Relaxed structures from a DFT study of S on Rh's site at the 1/2⟨110⟩ 60° dislocation in Rh (Fm-3m)

They can include metastable forms and reference structures, such as a clean host or a free molecule. Learned potentials proposed many of the starting structures, and made any amorphous part.

The defect in the dipole's cell (Rh629S), relaxed in PBEsol with the first 423 atoms held:
630
Lattice="40.6923 0 -0.6684 1.2043 26.2167 0.6924 0 0 8.0214" pbc="T T T"
Rh 19.523 1.009 -0.283
Rh 21.156 3.115 -0.21
Rh 19.806 7.525 -0.113
Rh 23.121 18.385 0.141
Rh 27.5 18.365 0.097
Rh 2.021 7.829 0.24
Rh 25.531 20.588 0.215
Rh 30.449 20.615 0.274
Rh 27.092 22.721 0.34
Rh 22.22 22.829 0.285
Rh 23.88 24.935 0.37
Rh 35.343 20.712 0.672
Rh 36.815 22.917 0.705
Rh 2.701 1.299 0.774
Rh 40.088 20.876 0.786
Rh 41.566 23.092 0.764
Rh 7.524 1.367 0.937
Rh 4.237 3.482 0.891
Rh 40.325 14.306 0.942
Rh 38.699 18.637 0.91
Rh 17.13 1.117 1.041
Rh 12.33 1.321 1.006
Rh 9.119 3.534 1.036
Rh 37.264 16.377 1.008
Rh 21.91 0.917 1.071
Rh 18.78 3.206 1.115
Rh 13.991 3.427 1.091
Rh 5.761 5.64 1.101
Rh 34.191 18.426 1.138
Rh 20.435 5.313 1.179
Rh 15.682 5.508 1.171
Rh 10.679 5.668 1.161
Rh 17.535 7.624 1.223
Rh 13.092 7.872 1.235
Rh 8.712 7.89 1.279
Rh 19.139 9.757 1.275
Rh 14.644 9.988 1.295
Rh 10.167 10.113 1.344
Rh 20.701 11.896 1.32
Rh 16.198 12.118 1.341
Rh 4.257 7.856 1.431
Rh 5.706 10.07 1.444
Rh 7.198 12.293 1.428
Rh 11.697 12.292 1.371
Rh 22.263 14.033 1.359
Rh 17.765 14.255 1.383
Rh 13.247 14.443 1.402
Rh 8.709 14.504 1.432
Rh 23.808 16.174 1.398
Rh 19.325 16.389 1.43
Rh 14.805 16.59 1.442
Rh 29.72 18.397 1.384
Rh 2.382 25.305 1.436
Rh 2.685 12.212 1.54
Rh 4.172 14.444 1.496
Rh 1.112 16.556 1.548
Rh 5.676 16.668 1.478
Rh 10.244 16.691 1.451
Rh 25.307 18.332 1.461
Rh 20.916 18.511 1.486
Rh 16.405 18.732 1.489
Rh 2.59 18.792 1.498
Rh 7.199 18.879 1.478
Rh 11.812 18.861 1.483
Rh 22.987 20.644 1.546
Rh 18.137 20.854 1.539
Rh 4.077 21.012 1.474
Rh 13.427 21.012 1.526
Rh 8.749 21.069 1.501
Rh 5.6 23.218 1.488
Rh 7.151 25.407 1.544
Rh 1.209 9.975 1.613
Rh 28.017 20.592 1.568
Rh 24.642 22.739 1.644
Rh 19.818 22.943 1.608
Rh 15.054 23.141 1.586
Rh 10.326 23.24 1.551
Rh 11.919 25.398 1.622
Rh 32.883 20.661 1.745
Rh 29.538 22.744 1.726
Rh 21.478 25.03 1.687
Rh 16.687 25.248 1.658
Rh 34.413 22.821 1.972
Rh 0.304 1.219 2.051
Rh 1.797 3.434 2.077
Rh 37.731 20.793 2.1
Rh 39.194 23.009 2.075
Rh 40.692 25.222 2.07
Rh 5.11 1.342 2.204
Rh 40.986 18.722 2.196
Rh 9.931 1.367 2.315
Rh 6.673 3.512 2.323
Rh 3.327 5.594 2.303
Rh 41.111 12.137 2.288
Rh 39.531 16.474 2.272
Rh 36.434 18.532 2.334
Rh 19.523 1.009 2.391
Rh 14.732 1.227 2.363
Rh 16.392 3.313 2.441
Rh 11.568 3.517 2.406
Rh 21.156 3.115 2.464
Rh 18.073 5.403 2.511
Rh 13.223 5.612 2.504
Rh 8.193 5.663 2.482
Rh 19.806 7.525 2.561
Rh 15.296 7.746 2.563
Rh 10.905 7.923 2.589
Rh 16.886 9.868 2.619
Rh 31.955 18.4 2.62
Rh 6.492 7.859 2.666
Rh 7.936 10.096 2.723
Rh 12.404 10.082 2.652
Rh 18.446 12.002 2.666
Rh 13.949 12.223 2.691
Rh 9.446 12.31 2.731
Rh 20.013 14.139 2.709
Rh 15.511 14.36 2.73
Rh 4.946 12.263 2.812
Rh 6.442 14.485 2.795
Rh 10.978 14.492 2.751
Rh 21.568 16.268 2.755
Rh 17.072 16.499 2.775
Rh 3.393 16.621 2.843
Rh 7.96 16.694 2.798
Rh 12.528 16.655 2.783
Rh 23.121 18.385 2.815
Rh 27.5 18.365 2.771
Rh 18.676 18.633 2.826
Rh 4.893 18.845 2.82
Rh 14.114 18.809 2.823
Rh 9.506 18.885 2.816
Rh 1.739 20.95 2.801
Rh 6.413 21.054 2.822
Rh 3.238 23.165 2.794
Rh 4.764 25.371 2.82
Rh 2.021 7.829 2.913
Rh 3.464 10.04 2.855
Rh 1.901 14.385 2.884
Rh 25.531 20.588 2.889
Rh 30.449 20.615 2.948
Rh 20.527 20.749 2.879
Rh 15.775 20.943 2.871
Rh 11.086 21.055 2.852
Rh 17.43 23.051 2.935
Rh 7.963 23.243 2.859
Rh 12.687 23.206 2.908
Rh 9.538 25.418 2.928
Rh 27.092 22.721 3.014
Rh 22.22 22.829 2.959
Rh 23.88 24.935 3.044
Rh 19.08 25.14 3.009
Rh 14.3 25.339 2.979
Rh 35.343 20.712 3.346
Rh 2.701 1.299 3.447
Rh 36.815 22.917 3.379
Rh 41.566 23.092 3.438
Rh 40.088 20.876 3.459
Rh 7.524 1.367 3.611
Rh 4.237 3.482 3.565
Rh 40.325 14.306 3.616
Rh 38.699 18.637 3.584
Rh 21.91 0.917 3.744
Rh 17.13 1.117 3.714
Rh 12.33 1.321 3.679
Rh 9.119 3.534 3.71
Rh 37.264 16.377 3.682
Rh 18.78 3.206 3.788
Rh 13.991 3.427 3.765
Rh 15.682 5.508 3.845
Rh 5.761 5.64 3.775
Rh 10.679 5.668 3.835
Rh 34.191 18.426 3.811
Rh 20.435 5.313 3.852
Rh 17.535 7.624 3.897
Rh 13.092 7.872 3.909
Rh 19.139 9.757 3.949
Rh 8.712 7.89 3.953
Rh 14.644 9.988 3.969
Rh 10.167 10.113 4.018
Rh 20.7 11.896 3.994
Rh 16.198 12.118 4.015
Rh 11.697 12.292 4.044
Rh 22.263 14.033 4.033
Rh 4.257 7.856 4.105
Rh 5.706 10.07 4.117
Rh 7.198 12.293 4.102
Rh 17.765 14.255 4.057
Rh 13.247 14.443 4.076
Rh 8.709 14.504 4.106
Rh 23.808 16.174 4.072
Rh 19.325 16.389 4.104
Rh 14.805 16.59 4.116
Rh 10.244 16.691 4.125
Rh 25.307 18.332 4.135
Rh 29.72 18.397 4.058
Rh 4.077 21.012 4.148
Rh 2.382 25.305 4.11
Rh 2.685 12.212 4.213
Rh 4.172 14.444 4.17
Rh 1.112 16.556 4.222
Rh 5.676 16.668 4.152
Rh 20.916 18.511 4.16
Rh 16.405 18.732 4.162
Rh 2.59 18.792 4.172
Rh 7.199 18.879 4.152
Rh 11.812 18.861 4.156
Rh 22.987 20.644 4.22
Rh 28.017 20.592 4.242
Rh 18.137 20.854 4.213
Rh 13.427 21.012 4.2
Rh 8.749 21.069 4.175
Rh 5.6 23.218 4.161
Rh 10.326 23.24 4.225
Rh 7.151 25.407 4.217
Rh 1.209 9.975 4.286
Rh 24.642 22.739 4.318
Rh 19.818 22.943 4.282
Rh 15.054 23.141 4.26
Rh 16.687 25.248 4.332
Rh 11.919 25.398 4.295
Rh 32.883 20.661 4.419
Rh 29.538 22.744 4.4
Rh 21.478 25.03 4.36
Rh 34.413 22.821 4.646
Rh 0.304 1.219 4.725
Rh 39.194 23.009 4.749
Rh 40.692 25.222 4.744
Rh 1.797 3.434 4.751
Rh 37.731 20.793 4.774
Rh 5.11 1.342 4.877
Rh 39.531 16.474 4.946
Rh 40.986 18.722 4.87
Rh 14.732 1.227 5.036
Rh 9.931 1.367 4.989
Rh 6.672 3.512 4.996
Rh 3.327 5.594 4.977
Rh 41.111 12.137 4.962
Rh 36.434 18.532 5.008
Rh 19.523 1.009 5.065
Rh 21.156 3.115 5.138
Rh 16.392 3.313 5.115
Rh 11.568 3.517 5.079
Rh 18.073 5.403 5.184
Rh 13.223 5.612 5.177
Rh 8.193 5.663 5.156
Rh 19.806 7.525 5.234
Rh 15.296 7.746 5.237
Rh 6.492 7.859 5.34
Rh 10.905 7.923 5.263
Rh 16.886 9.868 5.293
Rh 12.404 10.082 5.325
Rh 18.446 12.002 5.34
Rh 31.955 18.4 5.294
Rh 7.936 10.096 5.397
Rh 13.949 12.223 5.365
Rh 9.446 12.31 5.404
Rh 20.013 14.139 5.382
Rh 15.511 14.36 5.403
Rh 10.978 14.492 5.425
Rh 21.568 16.268 5.429
Rh 17.072 16.499 5.448
Rh 27.5 18.365 5.445
Rh 3.464 10.04 5.529
Rh 4.946 12.263 5.486
Rh 6.442 14.485 5.469
Rh 3.393 16.621 5.517
Rh 7.96 16.694 5.472
Rh 12.528 16.655 5.456
Rh 23.121 18.385 5.488
Rh 18.676 18.633 5.5
Rh 4.893 18.845 5.494
Rh 14.114 18.809 5.497
Rh 9.506 18.885 5.49
Rh 1.739 20.95 5.475
Rh 15.775 20.943 5.544
Rh 6.413 21.054 5.496
Rh 11.086 21.055 5.526
Rh 3.238 23.165 5.468
Rh 7.963 23.243 5.533
Rh 4.764 25.371 5.494
Rh 2.021 7.829 5.587
Rh 1.901 14.385 5.557
Rh 25.531 20.588 5.563
Rh 30.449 20.615 5.622
Rh 20.527 20.749 5.552
Rh 22.22 22.829 5.633
Rh 17.43 23.051 5.608
Rh 12.687 23.206 5.582
Rh 9.538 25.418 5.602
Rh 27.091 22.721 5.688
Rh 23.88 24.935 5.718
Rh 19.08 25.14 5.682
Rh 14.3 25.339 5.653
Rh 35.343 20.712 6.02
Rh 2.701 1.299 6.121
Rh 40.088 20.876 6.133
Rh 36.815 22.917 6.052
Rh 41.566 23.092 6.112
Rh 4.237 3.482 6.239
Rh 7.524 1.367 6.284
Rh 40.325 14.306 6.29
Rh 38.699 18.637 6.258
Rh 21.91 0.917 6.418
Rh 17.13 1.117 6.388
Rh 12.33 1.321 6.353
Rh 13.991 3.427 6.438
Rh 9.119 3.534 6.383
Rh 5.761 5.64 6.449
Rh 37.264 16.377 6.356
Rh 18.78 3.206 6.462
Rh 20.435 5.313 6.526
Rh 15.682 5.508 6.518
Rh 10.679 5.668 6.509
Rh 34.191 18.426 6.485
Rh 17.535 7.624 6.571
Rh 8.712 7.89 6.627
Rh 13.092 7.872 6.583
Rh 19.139 9.757 6.622
Rh 14.644 9.988 6.643
Rh 10.167 10.113 6.691
Rh 20.701 11.896 6.667
Rh 16.198 12.118 6.689
Rh 11.697 12.292 6.718
Rh 22.263 14.033 6.706
Rh 17.765 14.255 6.731
Rh 23.808 16.174 6.746
Rh 29.72 18.397 6.731
Rh 4.257 7.856 6.778
Rh 5.706 10.071 6.791
Rh 7.198 12.293 6.775
Rh 4.172 14.444 6.843
Rh 13.247 14.443 6.75
Rh 8.709 14.504 6.78
Rh 19.325 16.389 6.778
Rh 14.805 16.59 6.79
Rh 5.676 16.668 6.826
Rh 10.244 16.691 6.799
Rh 25.307 18.332 6.808
Rh 20.916 18.511 6.834
Rh 16.405 18.732 6.836
Rh 2.59 18.792 6.846
Rh 7.199 18.879 6.826
Rh 11.812 18.861 6.83
Rh 4.077 21.012 6.821
Rh 8.749 21.069 6.848
Rh 5.6 23.218 6.835
Rh 2.382 25.305 6.784
Rh 2.685 12.212 6.887
Rh 1.112 16.556 6.895
Rh 22.987 20.644 6.893
Rh 28.017 20.592 6.915
Rh 18.137 20.854 6.886
Rh 13.427 21.012 6.874
Rh 15.054 23.141 6.934
Rh 10.326 23.24 6.898
Rh 7.151 25.407 6.891
Rh 1.209 9.975 6.96
Rh 24.642 22.739 6.991
Rh 19.818 22.943 6.956
Rh 21.478 25.03 7.035
Rh 16.687 25.248 7.006
Rh 11.919 25.398 6.969
Rh 32.883 20.661 7.092
Rh 29.538 22.743 7.074
Rh 34.413 22.821 7.319
Rh 0.304 1.219 7.398
Rh 1.797 3.434 7.424
Rh 37.731 20.793 7.447
Rh 39.194 23.009 7.422
Rh 40.692 25.222 7.417
Rh 40.986 18.722 7.544
Rh 5.11 1.342 7.551
Rh 41.111 12.137 7.635
Rh 39.531 16.474 7.62
Rh 14.732 1.227 7.71
Rh 9.931 1.367 7.662
Rh 6.672 3.512 7.67
Rh 3.327 5.594 7.651
Rh 36.434 18.532 7.681
Rh 16.392 3.313 7.788
Rh 11.568 3.517 7.753
Rh 8.193 5.663 7.829
Rh 18.073 5.403 7.858
Rh 13.223 5.612 7.851
Rh 15.296 7.746 7.911
Rh 10.905 7.924 7.936
Rh 6.492 7.859 8.014
Rh 16.886 9.868 7.967
Rh 12.404 10.082 7.999
Rh 18.446 12.002 8.014
Rh 13.949 12.223 8.038
Rh 31.955 18.4 7.967
Rh 7.936 10.096 8.07
Rh 9.446 12.31 8.078
Rh 20.013 14.139 8.057
Rh 15.511 14.36 8.078
Rh 6.442 14.485 8.143
Rh 10.978 14.492 8.1
Rh 21.568 16.268 8.102
Rh 17.072 16.499 8.123
Rh 7.96 16.694 8.146
Rh 12.528 16.655 8.131
Rh 1.739 20.95 8.149
Rh 3.238 23.165 8.142
Rh 3.464 10.04 8.202
Rh 4.946 12.263 8.16
Rh 1.901 14.385 8.232
Rh 3.393 16.621 8.191
Rh 18.676 18.633 8.174
Rh 4.893 18.845 8.168
Rh 14.114 18.809 8.171
Rh 9.506 18.885 8.164
Rh 20.527 20.749 8.227
Rh 15.775 20.943 8.219
Rh 6.413 21.054 8.171
Rh 11.086 21.055 8.2
Rh 7.963 23.243 8.207
Rh 4.764 25.371 8.168
Rh 17.43 23.051 8.283
Rh 12.687 23.206 8.256
Rh 14.3 25.339 8.327
Rh 9.538 25.418 8.276
Rh 19.08 25.14 8.357
Rh 39.641 9.878 -0.301
Rh 29.059 0.848 -0.167
Rh 24.289 0.858 -0.246
Rh 25.884 3.016 -0.175
Rh 38.207 7.619 -0.203
Rh 35.103 9.702 -0.176
Rh 36.583 11.95 -0.238
Rh 33.526 14.048 -0.167
Rh 33.831 0.946 -0.053
Rh 30.609 3.037 -0.105
Rh 35.338 3.163 -0.056
Rh 22.781 5.244 -0.148
Rh 27.462 5.186 -0.119
Rh 32.148 5.25 -0.112
Rh 36.817 5.38 -0.08
Rh 24.395 7.396 -0.102
Rh 29.012 7.392 -0.119
Rh 33.629 7.475 -0.14
Rh 25.967 9.565 -0.076
Rh 30.542 9.597 -0.11
Rh 21.406 9.667 -0.065
Rh 27.503 11.754 -0.058
Rh 32.039 11.817 -0.123
Rh 29.014 13.966 -0.051
Rh 38.601 1.124 0.006
Rh 40.089 3.338 0.003
Rh 22.964 11.813 -0.026
Rh 24.514 13.964 0.006
Rh 26.045 16.142 0.032
Rh 28.686 24.888 0.439
Rh 31.973 22.773 0.484
Rh 33.51 24.953 0.604
Rh 0.868 5.543 0.704
Rh 38.302 25.13 0.702
Rh 40.47 7.723 1.047
Rh 38.846 12.044 1.03
Rh 26.67 0.835 1.122
Rh 23.522 3.05 1.143
Rh 37.375 9.782 1.107
Rh 35.79 14.111 1.094
Rh 31.447 0.882 1.231
Rh 28.237 3.001 1.194
Rh 25.123 5.201 1.199
Rh 29.795 5.197 1.222
Rh 34.473 5.315 1.238
Rh 22.096 7.448 1.228
Rh 26.704 7.37 1.238
Rh 35.918 7.538 1.182
Rh 28.262 9.566 1.24
Rh 32.824 9.655 1.19
Rh 34.315 11.88 1.162
Rh 31.266 13.995 1.236
Rh 32.747 16.217 1.195
Rh 36.212 1.033 1.313
Rh 32.973 3.085 1.263
Rh 37.709 3.247 1.305
Rh 39.173 5.462 1.282
Rh 23.684 9.601 1.268
Rh 25.234 11.763 1.298
Rh 29.771 11.775 1.252
Rh 26.765 13.946 1.319
Rh 28.275 16.161 1.326
S 31.17 7.115 1.655
Rh 26.281 24.889 1.735
Rh 31.1 24.912 1.847
Rh 35.907 25.034 2.002
Rh 24.289 0.857 2.429
Rh 39.64 9.878 2.373
Rh 36.582 11.949 2.438
Rh 38.059 14.213 2.35
Rh 35.004 16.28 2.437
Rh 29.058 0.845 2.508
Rh 25.881 3.014 2.501
Rh 22.783 5.244 2.525
Rh 33.612 7.48 2.518
Rh 38.207 7.618 2.47
Rh 35.1 9.699 2.496
Rh 32.039 11.817 2.55
Rh 33.526 14.047 2.51
Rh 33.83 0.946 2.617
Rh 30.609 3.022 2.568
Rh 35.335 3.164 2.616
Rh 27.449 5.182 2.553
Rh 32.152 5.214 2.588
Rh 36.815 5.38 2.593
Rh 24.396 7.396 2.569
Rh 28.997 7.386 2.57
Rh 25.97 9.563 2.596
Rh 30.545 9.605 2.551
Rh 21.406 9.667 2.608
Rh 22.964 11.813 2.647
Rh 27.504 11.752 2.615
Rh 29.013 13.967 2.621
Rh 30.506 16.186 2.607
Rh 38.601 1.124 2.68
Rh 40.089 3.338 2.677
Rh 24.514 13.964 2.679
Rh 26.045 16.142 2.706
Rh 28.685 24.887 3.113
Rh 31.973 22.773 3.158
Rh 33.509 24.954 3.278
Rh 0.868 5.543 3.378
Rh 38.302 25.131 3.376
Rh 40.469 7.723 3.722
Rh 38.846 12.044 3.703
Rh 26.671 0.836 3.797
Rh 23.521 3.049 3.817
Rh 37.375 9.783 3.779
Rh 34.311 11.872 3.836
Rh 35.793 14.118 3.768
Rh 31.446 0.88 3.906
Rh 28.246 3.011 3.866
Rh 32.98 3.07 3.944
Rh 25.121 5.2 3.874
Rh 29.786 5.189 3.918
Rh 34.471 5.303 3.923
Rh 22.097 7.448 3.902
Rh 26.692 7.369 3.916
Rh 31.316 7.414 3.939
Rh 35.916 7.533 3.852
Rh 23.684 9.601 3.941
Rh 28.253 9.56 3.924
Rh 32.82 9.641 3.864
Rh 29.769 11.776 3.927
Rh 31.268 13.997 3.909
Rh 32.748 16.217 3.868
Rh 36.212 1.032 3.986
Rh 37.71 3.246 3.978
Rh 39.174 5.463 3.956
Rh 25.233 11.764 3.97
Rh 26.765 13.946 3.993
Rh 28.275 16.158 4.002
Rh 26.278 24.887 4.409
Rh 31.099 24.911 4.521
Rh 35.906 25.035 4.675
Rh 39.64 9.877 5.046
Rh 38.059 14.212 5.024
Rh 24.29 0.858 5.102
Rh 38.191 7.618 5.146
Rh 36.579 11.949 5.112
Rh 35.003 16.28 5.111
Rh 29.058 0.848 5.182
Rh 25.884 3.015 5.175
Rh 30.613 3.037 5.241
Rh 22.782 5.244 5.199
Rh 27.46 5.189 5.226
Rh 24.402 7.396 5.249
Rh 33.62 7.461 5.224
Rh 30.533 9.588 5.247
Rh 35.099 9.699 5.171
Rh 32.039 11.813 5.225
Rh 33.527 14.043 5.183
Rh 33.83 0.948 5.3
Rh 35.342 3.163 5.29
Rh 32.144 5.237 5.269
Rh 36.817 5.377 5.265
Rh 29.005 7.384 5.26
Rh 25.967 9.569 5.27
Rh 21.407 9.667 5.282
Rh 22.964 11.813 5.321
Rh 27.5 11.75 5.288
Rh 29.017 13.949 5.295
Rh 30.505 16.186 5.28
Rh 38.601 1.124 5.354
Rh 40.089 3.338 5.351
Rh 24.514 13.964 5.353
Rh 26.045 16.142 5.38
Rh 31.973 22.772 5.832
Rh 28.686 24.888 5.787
Rh 33.509 24.953 5.951
Rh 38.303 25.131 6.049
Rh 0.869 5.543 6.051
Rh 40.467 7.723 6.392
Rh 38.846 12.044 6.377
Rh 35.794 14.119 6.44
Rh 26.672 0.838 6.47
Rh 23.522 3.05 6.49
Rh 28.249 3.015 6.543
Rh 25.122 5.2 6.549
Rh 35.922 7.535 6.525
Rh 37.376 9.784 6.454
Rh 34.311 11.872 6.511
Rh 32.748 16.217 6.542
Rh 31.446 0.882 6.581
Rh 32.977 3.084 6.608
Rh 29.808 5.216 6.577
Rh 34.475 5.306 6.592
Rh 39.175 5.461 6.63
Rh 22.098 7.448 6.573
Rh 26.698 7.372 6.584
Rh 31.322 7.42 6.608
Rh 23.683 9.602 6.616
Rh 28.252 9.565 6.595
Rh 32.813 9.629 6.554
Rh 25.234 11.764 6.646
Rh 29.769 11.777 6.598
Rh 31.267 13.998 6.584
Rh 36.214 1.033 6.661
Rh 37.71 3.247 6.653
Rh 26.765 13.947 6.667
Rh 28.276 16.158 6.672
Rh 26.279 24.888 7.083
Rh 31.1 24.912 7.195
Rh 35.906 25.035 7.347
Rh 38.059 14.213 7.698
Rh 35.004 16.28 7.785
Rh 30.506 16.187 7.954

The defect in the perfect supercell (Rh242S), relaxed in PBEsol with the first 39 atoms held:
243
Lattice="20.8401 0 1.3369 11.5778 19.6482 1.3369 0 0 8.0214" pbc="T T T"
Rh 6.947 6.549 1.337
Rh 8.49 8.733 1.337
Rh 7.719 4.366 2.674
Rh 9.262 6.549 2.674
Rh 6.175 8.733 2.674
Rh 10.806 8.733 2.674
Rh 24.699 8.733 2.674
Rh 16.981 10.916 2.674
Rh 21.612 10.916 2.674
Rh 18.525 13.099 2.674
Rh 20.068 15.282 2.674
Rh 6.947 6.549 4.011
Rh 8.49 8.733 4.011
Rh 19.296 10.916 4.011
Rh 20.84 13.099 4.011
Rh 7.719 4.366 5.348
Rh 9.262 6.549 5.348
Rh 6.175 8.733 5.348
Rh 10.806 8.733 5.348
Rh 24.699 8.733 5.348
Rh 16.981 10.916 5.348
Rh 21.612 10.916 5.348
Rh 18.525 13.099 5.348
Rh 20.068 15.282 5.348
Rh 6.947 6.549 6.685
Rh 8.49 8.733 6.685
Rh 19.296 10.916 6.685
Rh 20.84 13.099 6.685
Rh 7.719 4.366 8.021
Rh 9.262 6.549 8.021
Rh 6.175 8.733 8.021
Rh 10.806 8.733 8.021
Rh 24.699 8.733 8.021
Rh 16.981 10.916 8.021
Rh 21.612 10.916 8.021
Rh 18.525 13.099 8.021
Rh 20.068 15.282 8.021
Rh 19.296 10.916 9.358
Rh 20.84 13.099 9.358
Rh 2.335 0.002 1.346
Rh 6.947 0 1.337
Rh 11.575 -0.001 1.336
Rh 3.864 2.186 1.339
Rh 8.491 2.183 1.337
Rh 13.122 2.182 1.333
Rh 17.741 2.196 1.335
Rh 5.404 4.368 1.337
Rh 10.034 4.366 1.337
Rh 14.666 4.366 1.335
Rh 11.577 6.55 1.337
Rh 16.208 6.553 1.338
Rh 13.122 8.732 1.336
Rh 10.034 10.915 1.336
Rh 14.665 10.918 1.335
Rh 11.578 13.096 1.336
Rh 13.12 15.281 1.334
Rh 30.862 17.459 2.649
Rh 27.784 19.635 2.647
Rh 4.631 0 2.683
Rh 9.264 0 2.674
Rh 13.892 0 2.67
Rh 18.525 0 2.724
Rh 1.545 2.181 2.677
Rh 6.178 2.184 2.674
Rh 10.805 2.184 2.672
Rh 15.438 2.183 2.672
Rh 20.078 2.196 2.686
Rh 3.088 4.367 2.676
Rh 12.349 4.367 2.671
Rh 16.977 4.38 2.682
Rh 21.613 4.367 2.676
Rh 4.632 6.55 2.674
Rh 13.893 6.551 2.675
Rh 18.526 6.553 2.675
Rh 23.157 6.551 2.675
Rh 15.437 8.733 2.675
Rh 20.069 8.734 2.674
Rh 7.718 10.915 2.673
Rh 12.349 10.918 2.674
Rh 26.242 10.916 2.673
Rh 9.261 13.096 2.671
Rh 13.894 13.097 2.674
Rh 23.156 13.098 2.673
Rh 27.788 13.096 2.673
Rh 10.807 15.28 2.671
Rh 15.438 15.282 2.672
Rh 24.697 15.281 2.672
Rh 29.332 15.28 2.669
Rh 12.351 17.467 2.672
Rh 16.983 17.465 2.675
Rh 21.612 17.465 2.673
Rh 26.24 17.466 2.669
Rh 2.326 -0.001 4.012
Rh 6.948 0.001 4.009
Rh 11.593 0 4.01
Rh 16.209 0.003 4.012
Rh 3.862 2.186 4.013
Rh 8.492 2.183 4.01
Rh 13.121 2.187 4.005
Rh 17.743 2.19 4.026
Rh 5.404 4.367 4.011
Rh 10.034 4.367 4.011
Rh 14.661 4.367 4.008
Rh 19.295 4.367 4.013
Rh 16.209 6.547 4.018
Rh 20.841 6.55 4.013
Rh 11.577 6.551 4.01
Rh 13.121 8.735 4.01
Rh 17.752 8.734 4.011
Rh 22.384 8.733 4.011
Rh 10.035 10.916 4.009
Rh 14.666 10.915 4.011
Rh 23.927 10.916 4.01
Rh 11.574 13.113 4.012
Rh 16.209 13.098 4.01
Rh 25.471 13.099 4.01
Rh 13.125 15.282 4.006
Rh 17.753 15.281 4.011
Rh 22.383 15.281 4.01
Rh 27.015 15.282 4.007
Rh 14.668 17.461 4.008
Rh 19.297 17.465 4.011
Rh 23.926 17.462 4.008
Rh 28.555 17.46 3.998
Rh 11.588 19.642 4.028
Rh 9.266 0 5.344
Rh 13.888 -0.001 5.341
Rh 6.178 2.184 5.348
Rh 10.806 2.183 5.346
Rh 15.431 2.184 5.34
Rh 20.058 2.17 5.347
Rh 3.088 4.366 5.348
Rh 12.349 4.367 5.346
Rh 16.977 4.375 5.348
Rh 4.632 6.55 5.348
Rh 23.157 6.55 5.348
Rh 13.891 6.551 5.348
Rh 15.437 8.731 5.345
Rh 20.069 8.733 5.348
Rh 7.718 10.915 5.347
Rh 12.349 10.918 5.344
Rh 26.243 10.915 5.347
Rh 9.262 13.096 5.347
Rh 13.895 13.097 5.346
Rh 23.156 13.098 5.347
Rh 27.787 13.099 5.346
Rh 10.808 15.278 5.343
Rh 15.438 15.281 5.347
Rh 24.7 15.282 5.345
Rh 29.332 15.282 5.344
Rh 12.354 17.462 5.341
Rh 16.984 17.464 5.35
Rh 21.611 17.466 5.346
Rh 26.243 17.466 5.344
Rh 30.878 17.466 5.35
Rh 4.636 0 5.353
Rh 1.543 2.183 5.352
Rh 21.611 4.364 5.351
Rh 18.526 6.552 5.351
Rh 2.321 0 6.689
Rh 6.948 0 6.686
Rh 11.576 -0.001 6.685
Rh 3.861 2.184 6.685
Rh 8.492 2.182 6.684
Rh 13.12 2.182 6.681
Rh 17.736 2.187 6.662
Rh 5.404 4.367 6.685
Rh 10.034 4.366 6.684
Rh 14.665 4.367 6.684
Rh 19.297 4.365 6.689
Rh 11.578 6.549 6.684
Rh 16.208 6.553 6.689
Rh 20.84 6.55 6.684
Rh 13.122 8.733 6.685
Rh 17.752 8.735 6.686
Rh 22.384 8.733 6.685
Rh 10.034 10.915 6.684
Rh 14.665 10.916 6.684
Rh 23.928 10.916 6.684
Rh 11.579 13.096 6.686
Rh 16.209 13.099 6.684
Rh 25.471 13.098 6.682
Rh 13.122 15.28 6.681
Rh 17.753 15.282 6.684
Rh 22.384 15.281 6.683
Rh 27.015 15.282 6.682
Rh 14.667 17.464 6.684
Rh 19.298 17.466 6.685
Rh 23.925 17.462 6.683
Rh 28.564 17.474 6.686
Rh 11.589 19.633 6.663
Rh 30.096 19.642 6.729
Rh 4.636 0 8.024
Rh 9.264 0 8.019
Rh 1.555 2.187 8.024
Rh 6.177 2.184 8.021
Rh 10.806 2.183 8.02
Rh 15.436 2.175 8.009
Rh 20.064 2.176 8.011
Rh 3.09 4.367 8.023
Rh 12.35 4.366 8.02
Rh 16.981 4.368 8.026
Rh 21.617 4.373 8.025
Rh 13.893 6.55 8.022
Rh 23.156 6.55 8.022
Rh 4.632 6.551 8.022
Rh 18.524 6.55 8.022
Rh 15.437 8.734 8.022
Rh 20.068 8.733 8.022
Rh 7.718 10.915 8.021
Rh 12.35 10.915 8.021
Rh 26.243 10.917 8.021
Rh 9.262 13.098 8.02
Rh 13.894 13.099 8.021
Rh 23.156 13.098 8.021
Rh 27.788 13.096 8.018
Rh 10.803 15.281 8.019
Rh 15.437 15.282 8.02
Rh 24.696 15.281 8.018
Rh 29.331 15.279 8.019
Rh 12.343 17.46 8.009
Rh 16.982 17.464 8.023
Rh 21.611 17.465 8.021
Rh 26.239 17.463 8.019
Rh 30.873 17.456 8.005
Rh 27.774 19.644 8.005
S 18.697 0.213 8.477
Rh 28.549 17.454 9.342
Rh 19.297 4.377 9.361
Rh 20.841 6.552 9.359
Rh 17.753 8.734 9.359
Rh 22.383 8.733 9.359
Rh 23.928 10.917 9.357
Rh 16.21 13.099 9.358
Rh 25.477 13.107 9.357
Rh 17.754 15.282 9.358
Rh 22.383 15.281 9.357
Rh 27.012 15.277 9.355
Rh 14.665 17.466 9.357
Rh 19.297 17.465 9.359
Rh 23.927 17.464 9.357
Rh 11.604 19.643 9.359
Rh 25.469 19.646 9.356
